Relaxed structures from a DFT study of these cases:
- MoO2Cl2 adsorbed on a full inhibitor layer of butanethiol (bound by BuSH + OH* → C4H9S* + H2O; 5.2 per nm²) on amorphous InGaZnO4 with 6.9 OH per nm²
- the reaction [C4H9S]* + MoO2Cl2 → Cl* + [C4H9S]MoO2Cl at a full inhibitor layer of butanethiol (bound by BuSH + OH* → C4H9S* + H2O; 5.2 per nm²) on amorphous InGaZnO4 with 6.9 OH per nm²
- the reaction MoO2Cl2 → MoO2Cl* + Cl* at a full inhibitor layer of butanethiol (bound by BuSH + OH* → C4H9S* + H2O; 5.2 per nm²) on amorphous InGaZnO4 with 6.9 OH per nm²
- MoO2Cl2 adsorbed on a full inhibitor layer of butanethiol (bound by BuSH + OH* → C4H9S* + H2O; 5.2 per nm²), less one molecule per cell, on amorphous InGaZnO4 with 6.9 OH per nm²
- the reaction MoO2Cl2 → MoO2Cl* + Cl* at a full inhibitor layer of butanethiol (bound by BuSH + OH* → C4H9S* + H2O; 5.2 per nm²), less one molecule per cell, on amorphous InGaZnO4 with 6.9 OH per nm²
- the reaction [C4H9S]* + MoO2Cl2 → Cl* + [C4H9S]MoO2Cl at a full inhibitor layer of butanethiol (bound by BuSH + OH* → C4H9S* + H2O; 5.2 per nm²), less one molecule per cell, on amorphous InGaZnO4 with 6.9 OH per nm²

They can include metastable forms and reference structures, such as a clean host or a free molecule. Learned potentials proposed many of the starting structures, and made any amorphous part.

A slab (C20Cl2Ga12H54In12MoO52S5Zn12), relaxed in r2SCAN+rVV10 with the first 49 atoms held:
170
Lattice="10.829 0 0 0.3179 10.7511 0 0 0 30" pbc="T T F"
H 6.159 1.301 6.038
H 9.985 6.903 6
O 6.706 1.677 6.732
H 1.831 8.44 6.737
O 10.09 6.826 6.95
O 8.868 9.608 7.05
H 6.772 5.285 7.134
O 2.513 8.651 7.381
H 3.297 10.146 7.561
Zn 3.717 7.121 7.902
Zn 6.086 3.032 8.03
O 6.423 4.947 7.963
O 2.601 5.678 8.016
In 7.698 0.346 8.124
Zn 0.766 6.134 8.088
Ga 9.493 8.29 8.071
O 3.888 10.652 8.162
O 5.386 7.717 8.442
O 4.489 2.702 9.114
O 0.259 7.92 9.051
O 1.716 3.176 9.243
Zn 1.709 9.127 9.236
Ga 4.83 9.322 9.173
O 7.258 2.042 9.269
In 2.622 1.39 9.402
H 9.552 5.044 9.396
O 10.501 5.272 9.447
O 6.345 10.305 9.376
O 8.415 7.617 9.45
In 3.377 4.463 9.578
In 6.727 6.307 9.645
O 9.246 10.389 9.787
O 0.994 0.127 9.881
O 3.435 8.629 10.243
In 5.629 1.426 10.6
O 8.09 4.944 10.619
O 4.987 5.459 10.582
Ga 10.218 0.599 10.681
O 9.913 2.411 10.734
Zn 8.079 2.971 10.749
In 10.23 7.105 10.838
In 7.68 9.351 10.783
In 0.573 3.853 10.89
O 3.678 0.929 11.12
O 2.184 5.177 11.183
Zn 4.381 7.154 11.381
O 6.287 7.765 11.385
O 6.467 2.804 11.964
Zn 2.419 8.977 11.968
O 0.585 8.523 11.741
O 6.576 0.104 11.959
O 10.357 5.437 12.173
O 1.543 2.449 12.439
Zn 5.659 4.554 12.367
O 8.783 8.275 12.36
O 9.981 0.311 12.512
Ga 8.638 4.916 12.489
Ga 2.945 1.234 12.781
O 3.356 7.438 12.958
Ga 10.276 9.289 13.005
Ga 7.137 7.581 13.119
In 2.431 5.502 13.207
O 7.141 5.729 13.21
O 2.705 10.306 13.317
O 8.827 3.273 13.443
In 6.516 1.335 13.59
In 10.642 2.157 13.564
O 4.196 4.545 13.691
O 4.376 1.682 13.859
O 6.012 8.661 14.097
Zn 4.091 8.659 14.295
O 1.088 6.272 14.528
H 0.886 7.244 14.461
O 11.02 8.793 14.569
O 7.622 0.078 14.837
O 6.43 2.992 14.971
Ga 4.56 3.227 14.953
O 0.579 3.704 14.974
Zn 1.565 10.115 15.005
O 0.117 0.906 15.193
Ga 8.17 3.515 15.241
O 8.234 7.886 15.279
O 8.882 5.215 15.53
Ga 7.045 9.361 15.499
Ga 10.787 5.281 15.722
Zn 9.055 0.628 16.037
Zn 9.994 8.398 16.172
S 3.412 9.669 16.181
Ga 7.743 6.444 16.331
O 9.069 2.494 16.425
S 5.627 5.815 16.602
In 0.542 2.429 16.674
S 3.302 2.402 16.658
O 10.954 6.848 16.829
O 9.672 9.928 17.233
H 6.956 0.918 17.397
H 2.38 7.872 17.389
H 4.14 7.871 17.519
O 10.774 4.443 17.583
C 3.25 8.492 17.574
S 6.37 9.414 17.574
H 9.862 4.163 17.762
H 10.378 10.195 17.855
H 5.315 0.89 18.029
C 6.29 0.404 18.094
H 3.949 4.226 18.071
C 3.276 3.391 18.207
H 2.279 3.812 18.305
C 5.572 5.917 18.449
Cl 8.524 6.885 18.391
S 0.531 1.122 18.715
H 7.289 4.642 18.745
H 4.509 5.94 18.696
O 2.012 5.956 18.745
Mo 0.398 6.47 18.699
H 5.98 6.889 18.725
H 3.91 10.077 18.848
C 3.175 9.266 18.879
H 5.762 3.852 19.029
H 2.193 9.733 18.954
H 9.096 1.88 19.08
C 6.294 4.793 19.172
O 0.413 8.05 19.302
H 3.087 1.618 19.416
C 6.854 0.443 19.505
H 4.669 2.378 19.521
C 3.597 2.584 19.453
H 8.148 10.7 19.503
C 10.011 1.915 19.672
H 7.024 1.494 19.769
H 10.279 2.958 19.844
H 2.863 7.487 20.061
C 3.416 8.422 20.129
H 4.475 8.148 20.188
H 6.096 9.507 20.268
H 4.974 0.289 20.528
C 6.27 10.55 20.548
H 2.029 3.436 20.632
H 3.496 4.38 20.646
Cl 10.417 5.37 20.59
C 3.119 3.352 20.684
C 6.443 5.1 20.66
H 9.699 0.119 20.82
H 7.024 6.021 20.772
C 9.849 1.19 21
H 8.128 3.789 20.992
H 5.459 5.296 21.099
H 6.564 3.039 21.316
H 1.917 9.374 21.35
C 7.133 3.967 21.404
C 2.988 9.165 21.387
H 1.109 1.056 21.454
H 8.931 1.556 21.473
H 3.511 10.119 21.488
C 0.192 1.387 21.95
H 3.17 1.666 22.049
C 3.529 2.696 21.994
H 7.798 10.075 22.014
C 6.84 10.598 21.959
H 0.317 2.458 22.148
H 4.615 2.672 22.107
H 6.688 0.875 22.289
H 3.186 8.579 22.287
H 7.247 4.19 22.466
H 6.16 10.127 22.671
H 3.118 3.235 22.85
H 11.058 10.307 23.074
C 10.842 0.628 23.256
H 9.945 0.961 23.785
H 0.866 0.772 23.922

A slab (C20Ga12H54In12O50S5Zn12), relaxed in r2SCAN+rVV10 with the first 49 atoms held:
165
Lattice="10.829 0 0 0.3179 10.7511 0 0 0 32.5" pbc="T T F"
H 6.159 1.301 6.038
H 9.985 6.903 6
O 6.706 1.677 6.732
H 1.831 8.44 6.737
O 10.09 6.826 6.95
O 8.868 9.608 7.05
H 6.772 5.285 7.134
O 2.513 8.651 7.381
H 3.297 10.146 7.561
Zn 3.717 7.121 7.902
Zn 6.086 3.032 8.03
O 6.423 4.947 7.963
O 2.601 5.678 8.016
In 7.698 0.346 8.124
Zn 0.766 6.134 8.088
Ga 9.493 8.29 8.071
O 3.888 10.652 8.162
O 5.386 7.717 8.442
O 4.489 2.702 9.114
O 0.259 7.92 9.051
O 1.716 3.176 9.243
Zn 1.709 9.127 9.236
Ga 4.83 9.322 9.173
O 7.258 2.042 9.269
In 2.622 1.39 9.402
H 9.552 5.044 9.396
O 10.501 5.272 9.447
O 6.345 10.305 9.376
O 8.415 7.617 9.45
In 3.377 4.463 9.578
In 6.727 6.307 9.645
O 9.246 10.389 9.787
O 0.994 0.127 9.881
O 3.435 8.629 10.243
In 5.629 1.426 10.6
O 8.09 4.944 10.619
O 4.987 5.459 10.582
Ga 10.218 0.599 10.681
O 9.913 2.411 10.734
Zn 8.079 2.971 10.749
In 10.23 7.105 10.838
In 7.68 9.351 10.783
In 0.573 3.853 10.89
O 3.678 0.929 11.12
O 2.184 5.177 11.183
Zn 4.381 7.154 11.381
O 6.287 7.765 11.385
O 6.467 2.804 11.964
Zn 2.419 8.977 11.968
O 0.6 8.497 11.767
O 6.61 0.121 11.954
O 10.365 5.438 12.202
Zn 5.655 4.577 12.326
O 8.803 8.284 12.332
O 1.559 2.391 12.392
O 10.015 0.309 12.521
Ga 8.636 4.916 12.545
Ga 2.963 1.218 12.77
O 3.329 7.417 12.944
Ga 10.28 9.287 12.994
In 2.357 5.487 13.227
O 7.09 5.741 13.15
Ga 7.143 7.605 13.167
O 2.762 10.283 13.344
O 8.769 3.148 13.353
In 10.662 2.176 13.54
In 6.589 1.376 13.563
O 4.171 4.553 13.649
O 4.404 1.623 13.857
O 5.937 8.768 14.038
Zn 4.039 8.7 14.241
H 0.963 7.378 14.509
O 11.078 8.888 14.576
O 1.251 6.442 14.697
Ga 4.542 3.197 14.84
O 0.634 3.796 14.764
O 7.627 0.142 14.874
O 6.415 3.043 14.992
O 8.136 7.925 15.015
Zn 1.64 10.214 15.026
O 8.946 5.176 15.058
O 0.193 0.988 15.24
Ga 8.183 3.505 15.169
Ga 7.018 9.385 15.427
Ga 10.822 5.377 15.61
Zn 9.127 0.708 16.014
Ga 8.276 6.488 16.189
Zn 10.094 8.555 16.154
S 3.354 9.448 16.279
O 9.149 2.585 16.381
In 0.582 2.622 16.657
S 3.353 2.774 16.697
O 10.03 6.781 16.739
H 2.218 7.356 16.791
H 5.095 0.834 17.235
O 0.695 4.696 17.238
H 6.843 1.086 17.334
O 9.624 10.005 17.267
H 3.503 5.089 17.399
C 2.763 8.097 17.378
S 6.54 9.492 17.6
S 6.808 5.983 17.73
H 8.75 9.804 17.663
C 5.997 0.559 17.783
C 3.816 4.139 17.834
H 3.67 7.635 17.779
H 4.906 4.119 17.878
H 0.22 5.078 17.984
H 1.112 9.318 18.026
C 1.908 8.709 18.471
H 9.093 1.336 18.679
S 0.683 1.43 18.78
H 0.613 7.04 18.844
H 8.299 7.573 18.809
H 2.512 9.422 19.041
C 5.85 0.935 19.249
H 9.617 3.736 19.152
C 3.228 3.962 19.223
H 2.163 4.204 19.205
C 7.759 6.691 19.154
H 3.734 0.581 19.343
H 5.782 2.031 19.294
C 9.812 1.623 19.443
C 1.275 7.698 19.419
H 3.292 2.916 19.535
H 8.49 5.949 19.478
H 6.759 0.66 19.799
H 4.041 5.865 19.823
C 4.627 0.332 19.928
H 2.047 7.067 19.874
H 5.958 7.61 19.87
H 5.022 9.99 19.913
C 9.499 3.014 19.971
H 10.511 9.018 20.045
H 9.746 0.885 20.25
H 8.435 3.05 20.246
C 3.958 4.848 20.225
H 4.987 4.486 20.33
C 6.818 7.072 20.284
C 0.478 8.421 20.499
H 10.396 5.552 20.796
H 6.425 6.168 20.761
H 7.827 8.879 20.843
H 0.574 3.271 20.918
H 1.121 9.104 21.06
C 10.348 3.42 21.168
H 10.852 7.727 21.208
C 7.504 7.949 21.325
C 4.469 0.819 21.361
H 4.382 1.909 21.394
H 2.267 5.303 21.499
C 3.273 4.885 21.583
C 10.113 4.86 21.595
H 8.414 7.457 21.682
H 3.578 0.401 21.833
H 9.059 5.039 21.827
H 5.334 0.541 21.968
H 10.13 2.744 22.002
H 3.175 3.881 22.003
H 5.666 8.742 22.159
H 3.83 5.496 22.296
H 10.698 5.124 22.479
C 6.586 8.26 22.5
H 6.303 7.345 23.027
H 7.065 8.925 23.221

A slab (C20Cl2Ga12H54In12MoO52S5Zn12), relaxed in r2SCAN+rVV10 with the first 49 atoms held:
170
Lattice="10.829 0 0 0.3179 10.7511 0 0 0 30" pbc="T T F"
H 6.159 1.301 6.038
H 9.985 6.903 6
O 6.706 1.677 6.732
H 1.831 8.44 6.737
O 10.09 6.826 6.95
O 8.868 9.608 7.05
H 6.772 5.285 7.134
O 2.513 8.651 7.381
H 3.297 10.146 7.561
Zn 3.717 7.121 7.902
Zn 6.086 3.032 8.03
O 6.423 4.947 7.963
O 2.601 5.678 8.016
In 7.698 0.346 8.124
Zn 0.766 6.134 8.088
Ga 9.493 8.29 8.071
O 3.888 10.652 8.162
O 5.386 7.717 8.442
O 4.489 2.702 9.114
O 0.259 7.92 9.051
O 1.716 3.176 9.243
Zn 1.709 9.127 9.236
Ga 4.83 9.322 9.173
O 7.258 2.042 9.269
In 2.622 1.39 9.402
H 9.552 5.044 9.396
O 10.501 5.272 9.447
O 6.345 10.305 9.376
O 8.415 7.617 9.45
In 3.377 4.463 9.578
In 6.727 6.307 9.645
O 9.246 10.389 9.787
O 0.994 0.127 9.881
O 3.435 8.629 10.243
In 5.629 1.426 10.6
O 8.09 4.944 10.619
O 4.987 5.459 10.582
Ga 10.218 0.599 10.681
O 9.913 2.411 10.734
Zn 8.079 2.971 10.749
In 10.23 7.105 10.838
In 7.68 9.351 10.783
In 0.573 3.853 10.89
O 3.678 0.929 11.12
O 2.184 5.177 11.183
Zn 4.381 7.154 11.381
O 6.287 7.765 11.385
O 6.467 2.804 11.964
Zn 2.419 8.977 11.968
O 0.595 8.506 11.764
O 6.61 0.119 11.952
O 10.366 5.445 12.199
Zn 5.66 4.584 12.317
O 8.796 8.283 12.341
O 1.56 2.374 12.371
O 10 0.31 12.518
Ga 8.636 4.927 12.536
Ga 2.967 1.214 12.771
O 3.331 7.423 12.949
Ga 10.272 9.287 12.996
In 2.339 5.484 13.234
O 7.094 5.745 13.155
Ga 7.141 7.61 13.175
O 8.776 3.158 13.341
O 2.769 10.28 13.35
In 10.657 2.174 13.502
In 6.597 1.368 13.562
O 4.177 4.569 13.638
O 4.414 1.633 13.847
O 5.957 8.783 14.049
Zn 4.054 8.742 14.232
H 0.949 7.396 14.514
O 11.06 8.889 14.578
O 0.679 3.852 14.678
O 1.24 6.46 14.7
Ga 4.565 3.214 14.815
O 7.641 0.153 14.881
O 6.434 3.038 14.998
Zn 1.645 10.168 15.042
O 8.951 5.18 15.066
O 8.141 7.923 15.052
O 0.247 0.993 15.201
Ga 8.203 3.506 15.159
Ga 7.034 9.393 15.455
Ga 10.822 5.383 15.615
Zn 9.139 0.723 16.027
Ga 8.282 6.478 16.219
Zn 10.098 8.53 16.171
O 9.24 2.596 16.326
S 3.341 9.388 16.307
In 0.671 2.627 16.515
H 2.37 7.179 16.545
S 3.363 2.745 16.65
O 10.048 6.757 16.76
H 6.439 1.121 17.042
O 0.663 4.605 17.242
C 2.971 7.811 17.195
O 9.687 10.022 17.234
H 3.958 7.356 17.328
H 3.371 5.005 17.52
H 4.829 0.7 17.631
S 6.555 9.518 17.62
H 8.86 9.857 17.726
C 5.896 0.568 17.812
S 6.825 5.951 17.764
C 3.77 4.054 17.872
H 4.859 4.11 17.875
H 10.947 4.845 18.002
Cl 0.895 1.132 18.443
H 1.32 8.476 18.428
C 2.312 8.024 18.546
H 8.167 7.676 18.829
H 2.142 7.021 18.963
C 6.275 1.066 19.198
H 6.173 2.16 19.192
C 7.738 6.735 19.176
C 3.252 3.728 19.261
H 2.169 3.876 19.303
H 4.217 8.627 19.323
H 3.036 9.911 19.278
H 7.337 0.864 19.389
H 3.426 2.675 19.5
H 8.559 6.076 19.46
C 3.16 8.85 19.509
H 5.864 7.436 19.947
S 9.775 3.112 20.018
H 3.927 5.656 19.957
H 4.369 0.729 20.138
C 5.423 0.491 20.322
H 5.005 4.331 20.336
C 3.946 4.612 20.293
C 6.793 7.005 20.334
H 5.806 10.149 20.308
Cl 10.232 9.865 20.389
H 7.826 4.275 20.65
H 6.514 6.065 20.823
H 7.549 8.937 20.87
Mo 10.635 1.187 21.048
C 2.832 8.597 20.974
C 8.651 3.884 21.249
H 1.768 8.735 21.17
H 3.093 7.574 21.264
O 1.45 1.256 21.438
H 9.755 5.727 21.362
C 7.4 7.966 21.351
H 2.284 4.863 21.65
H 8.398 7.625 21.642
H 3.377 9.283 21.625
C 5.842 1.015 21.688
H 5.767 2.106 21.725
C 3.314 4.499 21.672
H 6.879 0.747 21.912
H 8.262 3.098 21.894
H 3.287 3.46 22.009
C 9.323 4.989 22.048
H 5.529 8.48 22.315
H 3.858 5.089 22.413
H 5.212 0.614 22.482
O 9.802 1.372 22.5
H 0.333 3.96 22.482
H 8.536 5.512 22.605
C 6.525 8.124 22.585
C 10.397 4.526 23.022
H 0.676 6.392 23.028
H 6.402 7.169 23.104
H 6.957 8.835 23.291
H 9.961 3.829 23.744
C 0.218 5.701 23.741
H 10.312 6.266 24.319
H 0.998 5.367 24.426

A slab (C16ClGa12H45In12O50S4Zn12), relaxed in r2SCAN+rVV10 with the first 49 atoms held:
152
Lattice="10.829 0 0 0.3179 10.7511 0 0 0 30" pbc="T T F"
H 6.159 1.301 6.038
H 9.985 6.903 6
O 6.706 1.677 6.732
H 1.831 8.44 6.737
O 10.09 6.826 6.95
O 8.868 9.608 7.05
H 6.772 5.285 7.134
O 2.513 8.651 7.381
H 3.297 10.146 7.561
Zn 3.717 7.121 7.902
Zn 6.086 3.032 8.03
O 6.423 4.947 7.963
O 2.601 5.678 8.016
In 7.698 0.346 8.124
Zn 0.766 6.134 8.088
Ga 9.493 8.29 8.071
O 3.888 10.652 8.162
O 5.386 7.717 8.442
O 4.489 2.702 9.114
O 0.259 7.92 9.051
O 1.716 3.176 9.243
Zn 1.709 9.127 9.236
Ga 4.83 9.322 9.173
O 7.258 2.042 9.269
In 2.622 1.39 9.402
H 9.552 5.044 9.396
O 10.501 5.272 9.447
O 6.345 10.305 9.376
O 8.415 7.617 9.45
In 3.377 4.463 9.578
In 6.727 6.307 9.645
O 9.246 10.389 9.787
O 0.994 0.127 9.881
O 3.435 8.629 10.243
In 5.629 1.426 10.6
O 8.09 4.944 10.619
O 4.987 5.459 10.582
Ga 10.218 0.599 10.681
O 9.913 2.411 10.734
Zn 8.079 2.971 10.749
In 10.23 7.105 10.838
In 7.68 9.351 10.783
In 0.573 3.853 10.89
O 3.678 0.929 11.12
O 2.184 5.177 11.183
Zn 4.381 7.154 11.381
O 6.287 7.765 11.385
O 6.467 2.804 11.964
Zn 2.419 8.977 11.968
O 0.598 8.501 11.766
O 6.615 0.121 11.955
O 10.368 5.444 12.199
Zn 5.658 4.581 12.319
O 8.801 8.284 12.331
O 1.553 2.374 12.378
O 10.007 0.308 12.521
Ga 8.64 4.927 12.548
Ga 2.964 1.218 12.769
O 3.329 7.421 12.946
Ga 10.275 9.286 12.994
O 7.087 5.747 13.149
In 2.342 5.48 13.232
Ga 7.139 7.613 13.169
O 8.771 3.148 13.337
O 2.761 10.284 13.346
In 10.656 2.172 13.525
In 6.598 1.372 13.564
O 4.172 4.561 13.642
O 4.41 1.63 13.849
O 5.945 8.786 14.04
Zn 4.045 8.728 14.23
H 0.96 7.398 14.513
O 11.065 8.89 14.579
O 0.682 3.838 14.697
O 1.256 6.464 14.702
Ga 4.553 3.208 14.824
O 7.627 0.168 14.913
O 6.424 3.05 14.988
O 8.966 5.187 15.009
O 8.138 7.934 15.01
Zn 1.634 10.196 15.028
O 0.218 0.998 15.236
Ga 8.191 3.517 15.151
Ga 7.024 9.395 15.44
Ga 10.831 5.384 15.595
Zn 9.122 0.743 16.092
Ga 8.28 6.481 16.156
Zn 10.095 8.547 16.165
O 9.207 2.623 16.337
S 3.347 9.438 16.285
In 0.651 2.63 16.571
H 2.332 7.268 16.649
S 3.362 2.721 16.67
O 10.028 6.763 16.733
H 6.394 1.069 16.997
O 0.69 4.657 17.228
C 2.89 7.957 17.28
O 9.648 10.001 17.27
H 3.852 7.504 17.54
H 3.291 4.973 17.555
S 6.541 9.469 17.613
H 4.834 0.659 17.708
S 6.794 5.919 17.66
H 8.792 9.809 17.704
C 5.912 0.526 17.812
C 3.744 4.04 17.888
H 4.83 4.148 17.874
H 0.165 4.978 17.968
H 1.188 8.856 18.267
C 2.118 8.335 18.531
Cl 0.568 1.426 18.638
H 8.344 7.402 18.804
H 1.818 7.397 19.019
H 3.151 10.146 19.022
C 7.759 6.537 19.119
C 6.395 1.043 19.157
H 6.238 2.13 19.161
H 7.477 0.892 19.253
H 2.168 3.623 19.293
C 3.259 3.659 19.273
H 8.452 5.751 19.424
H 3.6 2.648 19.521
C 2.917 9.191 19.504
H 3.879 8.701 19.703
H 6.018 7.548 19.854
H 3.511 5.667 20.02
H 4.592 0.584 20.227
C 5.67 0.428 20.347
C 3.773 4.644 20.317
H 4.866 4.603 20.329
C 6.828 6.928 20.252
H 6.136 10.094 20.341
H 1.22 9.941 20.612
H 6.363 6.034 20.677
C 2.174 9.446 20.805
H 7.968 8.62 20.921
C 7.561 7.696 21.347
H 1.972 8.511 21.335
H 2.752 10.09 21.472
C 6.138 1.007 21.674
H 5.984 2.09 21.7
C 3.225 4.349 21.706
H 2.134 4.408 21.717
H 8.421 7.114 21.696
H 7.204 0.823 21.828
H 3.5 3.341 22.026
H 5.769 8.581 22.186
H 3.607 5.054 22.446
H 5.598 0.573 22.516
C 6.646 8.02 22.52
H 6.289 7.106 23
H 7.157 8.619 23.276
